Relaxed structures: I-42m Ag2ZnSnS4(103) on I-42d CuGaSe2(103)

1 cell of Ag2ZnSnS4(103) on 1 of CuGaSe2(103), with [010] along [010]; the film is strained by +2.6% and −1.4% in the plane and −0.9% along its normal. The learned potential PET-MAD placed the film on the substrate, for up to three pairs of terminations. DFT then relaxed up to 6 Å on each side of the interface, with the rest of the substrate held and the rest of the film rigid, and the same atoms of each slab alone.

The interface (14 Ag, 16 Cu, 16 Ga, 28 S, 32 Se, 7 Sn and 7 Zn atoms), relaxed in r2SCAN+rVV10:
120
Lattice="5.5943 0 0 -2.7971 10.0444 0 0 0 60.48" pbc="T T F"
Se 4.053 0.865 6.939
Se 1.378 7.05 7.782
Ga 2.309 9.265 8.03
Se 1.384 3.21 8.691
Ga 2.435 5.297 8.947
Cu 2.961 1.285 8.994
Se -1.388 9.44 9.507
Cu 0.094 7.519 9.778
Se -1.287 5.599 10.352
Ga 0.019 3.526 10.647
Se 4.153 1.66 11.062
Ga 2.824 9.808 11.452
Se 1.391 7.875 11.798
Cu 2.785 5.951 12.186
Se 1.42 4.018 12.599
Cu 2.797 2.091 12.983
Se 1.399 0.182 13.38
Ga 0 8.282 13.752
Se -1.42 6.355 14.136
Ga 0 4.428 14.521
Se 4.196 2.483 14.893
Cu 0 0.574 15.289
Se 1.42 8.691 15.674
Cu 2.797 6.765 16.058
Se 1.399 4.856 16.454
Ga 2.797 2.911 16.826
Se 1.377 0.984 17.211
Ga 0 9.101 17.595
Se -1.399 7.157 17.968
Cu 0 5.248 18.364
Se 4.217 3.321 18.748
Cu 0 1.394 19.132
Se 1.399 9.53 19.529
Ga 2.797 7.585 19.901
Se 1.377 5.658 20.285
Ga 2.797 3.731 20.67
Se 1.399 1.786 21.042
Cu 0 9.921 21.438
Se -1.377 7.995 21.823
Cu 0 6.068 22.207
Se 4.196 4.159 22.603
Ga 0 2.214 22.976
Se 4.174 0.287 23.36
Ga 2.797 8.405 23.744
Se 1.399 6.46 24.117
Cu 2.797 4.551 24.513
Se 1.42 2.624 24.897
Cu 2.797 0.697 25.282
Se -1.399 8.832 25.678
Ga 0.005 6.895 26.048
Se 4.198 4.955 26.413
Ga 0.01 3.01 26.83
Se 4.189 1.078 27.175
Cu 2.83 9.256 27.608
Se 1.431 7.324 27.981
Cu 2.78 5.366 28.284
Se 1.431 3.454 28.737
Ga 2.884 1.535 29.182
Se -1.438 9.671 29.562
Ga -0.043 7.755 29.851
Se -1.383 5.74 30.167
Cu 0.05 3.835 30.664
Se 4.283 1.913 31.036
Cu 2.657 9.925 31.473
S 1.245 8.165 31.782
Sn 2.686 6.134 32.225
S 1.26 4.25 32.51
Ag 2.607 2.199 32.983
S 1.149 0.182 33.331
Zn -0.197 8.454 33.729
S -1.484 6.552 34.133
Ag -0.185 4.425 34.562
S 3.989 2.404 35.102
Sn 5.428 0.481 35.363
S 1.188 8.588 35.599
Ag 2.606 6.569 36.197
S 1.275 4.471 36.649
Zn 2.639 2.599 36.993
S 1.276 0.715 37.303
Ag -0.149 8.69 37.775
S -1.574 6.668 38.295
Sn -0.145 4.73 38.585
S 4.014 2.796 38.876
Ag -0.144 0.774 39.396
S 1.278 8.753 39.868
Zn 2.661 6.889 40.194
S 1.276 5.029 40.526
Ag 2.648 2.96 40.997
S 1.223 0.938 41.517
Sn -0.145 9.043 41.807
S -1.58 7.11 42.098
Ag -0.145 5.088 42.618
S 4.075 3.022 43.09
Zn -0.136 1.159 43.417
S 1.276 9.342 43.748
Ag 2.648 7.274 44.219
S 1.223 5.252 44.74
Sn 2.652 3.313 45.029
S 1.217 1.379 45.32
Ag -0.145 9.402 45.84
S -1.519 7.336 46.312
Zn -0.136 5.473 46.639
S 4.073 3.612 46.97
Ag -0.149 1.543 47.441
S 1.223 9.566 47.962
Sn 2.652 7.627 48.251
S 1.217 5.693 48.543
Ag 2.694 3.71 49.109
S 1.295 1.621 49.558
Zn -0.138 9.784 49.857
S -1.34 7.796 50.07
Ag 0.25 5.769 50.972
S 4.003 3.856 51.261
Sn -0.244 1.833 51.446
S 1.42 9.729 51.66
Ag 2.742 7.226 51.819
Zn 2.162 4.075 52.703
Ag 2.526 0.692 52.919
S 1.305 6.021 53.226
S 0.919 2.267 53.543

The strained slab of I-42m Ag2ZnSnS4(103) alone (14 Ag, 28 S, 7 Sn and 7 Zn atoms), relaxed in r2SCAN+rVV10:
56
Lattice="5.5943 0 0 -2.7971 10.0444 0 0 0 35.84" pbc="T T F"
S 1.156 8.069 7.114
S 1.456 4.128 7.33
Sn 2.248 6.227 7.997
S 1.117 0.109 8.526
Ag 2.312 2.289 8.671
Zn -0.195 8.456 8.951
S -1.374 6.372 9.343
Ag 0.159 4.285 9.499
S 4.127 2.423 10.324
Sn 5.463 0.401 10.549
S 1.205 8.541 10.868
Ag 2.657 6.501 11.34
S 1.277 4.436 11.831
Zn 2.668 2.57 12.172
S 1.281 0.697 12.502
Ag -0.144 8.673 12.974
S -1.57 6.651 13.494
Sn -0.141 4.712 13.784
S 4.019 2.779 14.075
Ag -0.14 0.757 14.595
S 1.282 8.736 15.067
Zn 2.666 6.872 15.393
S 1.281 5.011 15.725
Ag 2.653 2.942 16.196
S 1.228 0.921 16.716
Sn -0.141 9.026 17.006
S -1.576 7.092 17.297
Ag -0.14 5.071 17.817
S 4.08 3.005 18.289
Zn -0.132 1.141 18.616
S 1.281 9.325 18.947
Ag 2.653 7.256 19.418
S 1.227 5.234 19.939
Sn 2.656 3.296 20.228
S 1.221 1.362 20.519
Ag -0.14 9.385 21.039
S -1.515 7.319 21.511
Zn -0.132 5.455 21.838
S 4.078 3.595 22.169
Ag -0.144 1.526 22.64
S 1.227 9.548 23.161
Sn 2.656 7.609 23.45
S 1.221 5.676 23.741
Ag 2.698 3.693 24.308
S 1.299 1.604 24.756
Zn -0.133 9.767 25.056
S -1.335 7.778 25.269
Ag 0.255 5.752 26.171
S 4.007 3.838 26.46
Sn -0.24 1.816 26.645
S 1.424 9.711 26.859
Ag 2.747 7.208 27.018
Zn 2.166 4.058 27.901
Ag 2.53 0.675 28.117
S 1.31 6.003 28.425
S 0.924 2.25 28.742

The interface (14 Ag, 16 Cu, 16 Ga, 28 S, 32 Se, 7 Sn and 7 Zn atoms), relaxed in r2SCAN+rVV10:
120
Lattice="5.5943 0 0 -2.7971 10.0444 0 0 0 60.48" pbc="T T F"
Se -1.743 9.321 6.996
Se -1.509 5.571 7.635
Cu 2.649 0.664 7.707
Cu -0.469 7.651 8.103
Ga -0.432 3.937 8.805
Se 4.246 1.71 8.904
Ga 2.873 9.735 9.108
Se 1.408 7.808 9.537
Cu 3.032 5.923 9.75
Se 1.428 4.074 10.308
Cu 2.714 2.082 10.741
Se 1.384 0.133 11.12
Ga 0.028 8.256 11.467
Se -1.431 6.341 11.847
Ga 0 4.428 12.251
Se 4.196 2.483 12.624
Cu 0 0.574 13.02
Se 1.42 8.691 13.404
Cu 2.797 6.765 13.789
Se 1.399 4.856 14.185
Ga 2.797 2.911 14.557
Se 1.377 0.984 14.942
Ga 0 9.101 15.326
Se -1.399 7.157 15.698
Cu 0 5.248 16.095
Se 4.217 3.321 16.479
Cu 0 1.394 16.863
Se 1.399 9.53 17.259
Ga 2.797 7.585 17.632
Se 1.377 5.658 18.016
Ga 2.797 3.731 18.401
Se 1.399 1.786 18.773
Cu 0 9.921 19.169
Se -1.377 7.995 19.553
Cu 0 6.068 19.938
Se 4.196 4.159 20.334
Ga 0 2.214 20.706
Se 4.174 0.287 21.091
Ga 2.797 8.405 21.475
Se 1.399 6.46 21.847
Cu 2.797 4.551 22.244
Se 1.42 2.624 22.628
Cu 2.797 0.697 23.012
Se -1.399 8.832 23.409
Ga 0 6.888 23.781
Se 4.174 4.961 24.165
Ga 0 3.034 24.55
Se 4.196 1.089 24.922
Cu 2.797 9.225 25.318
Se 1.424 7.292 25.701
Cu 2.812 5.377 26.095
Se 1.408 3.464 26.473
Ga 2.804 1.516 26.86
Se -1.405 9.629 27.219
Ga 0.017 7.713 27.628
Se -1.385 5.754 28.016
Cu -0.031 3.815 28.338
Se 4.191 1.927 28.787
Cu 0.079 0.071 29.148
Se 1.507 8.149 29.496
Ga 2.761 6.155 29.909
Se 1.327 4.246 30.267
Ga 2.769 2.271 30.743
Se 1.286 0.503 31.129
Ag -0.056 8.491 31.524
S -1.578 6.45 31.886
Zn -0.137 4.546 32.244
S 4.065 2.763 32.531
Ag 5.283 0.712 33.211
S 1.199 8.616 33.679
Sn 2.587 6.672 33.933
S 1.199 4.714 34.152
Ag 2.692 2.634 34.625
S 1.264 0.619 35.205
Zn -0.192 8.787 35.553
S -1.514 6.865 35.825
Ag -0.13 4.774 36.304
S 3.984 2.796 36.828
Sn -0.156 0.878 37.133
S 1.207 8.989 37.424
Ag 2.643 6.967 37.944
S 1.268 4.902 38.416
Zn 2.651 3.038 38.743
S 1.266 1.177 39.074
Ag -0.159 9.153 39.545
S -1.584 7.131 40.066
Sn -0.156 5.192 40.355
S 4.004 3.258 40.647
Ag -0.155 1.237 41.166
S 1.268 9.215 41.638
Zn 2.651 7.352 41.965
S 1.266 5.491 42.296
Ag 2.638 3.422 42.767
S 1.213 1.4 43.288
Sn -0.156 9.506 43.578
S -1.59 7.572 43.869
Ag -0.155 5.551 44.389
S 4.065 3.485 44.86
Zn -0.146 1.621 45.187
S 1.266 9.805 45.518
Ag 2.638 7.736 45.99
S 1.213 5.714 46.51
Sn 2.642 3.775 46.8
S 1.207 1.842 47.091
Ag -0.155 9.865 47.611
S -1.529 7.799 48.083
Zn -0.148 5.928 48.405
S 4.075 4.052 48.749
Ag -0.165 1.97 49.249
S 1.185 9.994 49.726
Sn 2.649 8.087 50.043
S 1.311 6.068 50.243
Ag 2.933 4.192 51.074
S 1.411 2.11 51.249
Zn 2.584 0.043 51.648
Ag -0.489 6.169 51.928
S -1.683 8.365 52.05
Sn -0.553 2.244 52.612
S 4.232 4.339 53.26
S 3.944 0.4 53.487

The strained slab of I-42m Ag2ZnSnS4(103) alone (14 Ag, 28 S, 7 Sn and 7 Zn atoms), relaxed in r2SCAN+rVV10:
56
Lattice="5.5943 0 0 -2.7971 10.0444 0 0 0 35.84" pbc="T T F"
S 3.698 6.189 7.117
S 4.09 2.455 7.379
Ag -0.28 7.779 7.687
Zn -0.641 4.394 7.955
Ag -0.075 1.262 8.804
S 1.403 8.775 8.973
Sn 2.534 6.63 9.207
S 1.186 4.617 9.408
Ag 2.997 2.662 9.61
S 1.425 0.667 10.547
Zn -0.147 8.738 10.775
S -1.511 6.846 11.076
Ag -0.147 4.724 11.561
S 3.957 2.749 12.052
Sn -0.154 0.85 12.385
S 1.209 8.961 12.676
Ag 2.644 6.939 13.196
S 1.27 4.873 13.668
Zn 2.653 3.01 13.994
S 1.268 1.149 14.325
Ag -0.157 9.125 14.797
S -1.582 7.103 15.317
Sn -0.154 5.164 15.607
S 4.006 3.23 15.898
Ag -0.153 1.209 16.418
S 1.27 9.187 16.89
Zn 2.653 7.324 17.216
S 1.268 5.463 17.548
Ag 2.64 3.394 18.019
S 1.215 1.372 18.54
Sn -0.154 9.478 18.829
S -1.589 7.544 19.12
Ag -0.153 5.523 19.64
S 4.067 3.457 20.112
Zn -0.144 1.593 20.439
S 1.268 9.777 20.77
Ag 2.64 7.708 21.241
S 1.215 5.686 21.762
Sn 2.643 3.747 22.051
S 1.209 1.814 22.343
Ag -0.153 9.837 22.862
S -1.528 7.771 23.334
Zn -0.146 5.9 23.656
S 4.077 4.024 24.001
Ag -0.163 1.942 24.5
S 1.187 9.966 24.977
Sn 2.651 8.059 25.294
S 1.313 6.04 25.494
Ag 2.935 4.164 26.326
S 1.413 2.082 26.501
Zn 2.586 0.015 26.9
Ag -0.487 6.141 27.179
S -1.681 8.337 27.302
Sn -0.551 2.216 27.864
S 4.234 4.311 28.512
S 3.946 0.372 28.738

The interface (14 Ag, 16 Cu, 16 Ga, 28 S, 32 Se, 7 Sn and 7 Zn atoms), relaxed in r2SCAN+rVV10:
120
Lattice="5.5943 0 0 -2.7971 10.0444 0 0 0 60.48" pbc="T T F"
Se -1.743 9.321 6.975
Se -1.509 5.571 7.614
Cu 2.649 0.664 7.685
Cu -0.469 7.651 8.081
Ga -0.432 3.937 8.784
Se 4.246 1.71 8.882
Ga 2.873 9.735 9.086
Se 1.408 7.808 9.515
Cu 3.032 5.923 9.728
Se 1.428 4.074 10.287
Cu 2.714 2.082 10.719
Se 1.384 0.133 11.099
Ga 0.028 8.256 11.445
Se -1.431 6.341 11.826
Ga 0 4.428 12.23
Se 4.196 2.483 12.602
Cu 0 0.574 12.998
Se 1.42 8.691 13.383
Cu 2.797 6.765 13.767
Se 1.399 4.856 14.163
Ga 2.797 2.911 14.536
Se 1.377 0.984 14.92
Ga 0 9.101 15.304
Se -1.399 7.157 15.677
Cu 0 5.248 16.073
Se 4.217 3.321 16.457
Cu 0 1.394 16.841
Se 1.399 9.53 17.238
Ga 2.797 7.585 17.61
Se 1.377 5.658 17.994
Ga 2.797 3.731 18.379
Se 1.399 1.786 18.751
Cu 0 9.921 19.147
Se -1.377 7.995 19.532
Cu 0 6.068 19.916
Se 4.196 4.159 20.312
Ga 0 2.214 20.685
Se 4.174 0.287 21.069
Ga 2.797 8.405 21.453
Se 1.399 6.46 21.826
Cu 2.797 4.551 22.222
Se 1.42 2.624 22.606
Cu 2.797 0.697 22.991
Se -1.399 8.832 23.387
Ga 0 6.888 23.759
Se 4.174 4.961 24.143
Ga 0 3.034 24.528
Se 4.196 1.089 24.9
Cu 2.797 9.225 25.297
Se 1.414 7.306 25.693
Cu 2.797 5.392 26.053
Se 1.422 3.464 26.441
Ga 2.792 1.488 26.837
Se -1.434 9.623 27.216
Ga 0.052 7.754 27.657
Se -1.395 5.789 27.959
Cu -0.055 3.839 28.275
Se 4.239 1.908 28.737
Cu -2.767 10.01 29.217
Se 1.326 8.16 29.667
Ga 2.8 6.316 29.843
Se 1.409 4.231 30.135
Ga 2.744 2.119 30.635
Se 1.555 0.193 31.023
S -1.602 6.643 31.807
Sn -0.179 4.676 32.178
S 4.09 2.658 32.469
Ag 5.379 0.47 32.873
S 1.056 8.575 33.273
Zn 2.528 6.887 33.755
S 1.262 4.907 34.082
Ag 2.541 2.764 34.507
S 1.121 0.768 35.057
Sn -0.192 8.909 35.297
S -1.642 6.972 35.592
Ag -0.24 4.945 36.155
S 4.005 2.856 36.598
Zn -0.214 0.981 36.949
S 1.213 9.155 37.264
Ag 2.585 7.087 37.735
S 1.159 5.065 38.256
Sn 2.588 3.126 38.545
S 1.153 1.192 38.837
Ag -0.208 9.215 39.357
S -1.583 7.149 39.828
Zn -0.2 5.286 40.155
S 4.01 3.425 40.486
Ag -0.212 1.356 40.958
S 1.159 9.379 41.478
Sn 2.588 7.44 41.768
S 1.153 5.506 42.059
Ag 2.589 3.485 42.579
S 1.214 1.419 43.05
Zn -0.2 9.6 43.377
S -1.584 7.739 43.708
Ag -0.212 5.67 44.18
S 3.957 3.648 44.7
Sn -0.209 1.709 44.99
S 1.153 9.82 45.281
Ag 2.589 7.799 45.801
S 1.214 5.733 46.273
Zn 2.598 3.869 46.599
S 1.213 2.008 46.931
Ag -0.212 9.984 47.402
S -1.638 7.962 47.922
Sn -0.209 6.023 48.212
S 3.951 4.09 48.503
Ag -0.167 2.106 49.069
S 4.029 0.018 49.518
Zn 2.596 8.18 49.818
S 1.394 6.192 50.03
Ag 2.984 4.165 50.932
S 1.142 2.252 51.222
Sn 2.489 0.23 51.407
S -1.441 8.125 51.621
Ag -0.118 5.622 51.78
Zn 4.895 2.472 52.663
Ag 2.462 9.133 52.879
S 4.039 4.417 53.187
S 3.653 0.664 53.504
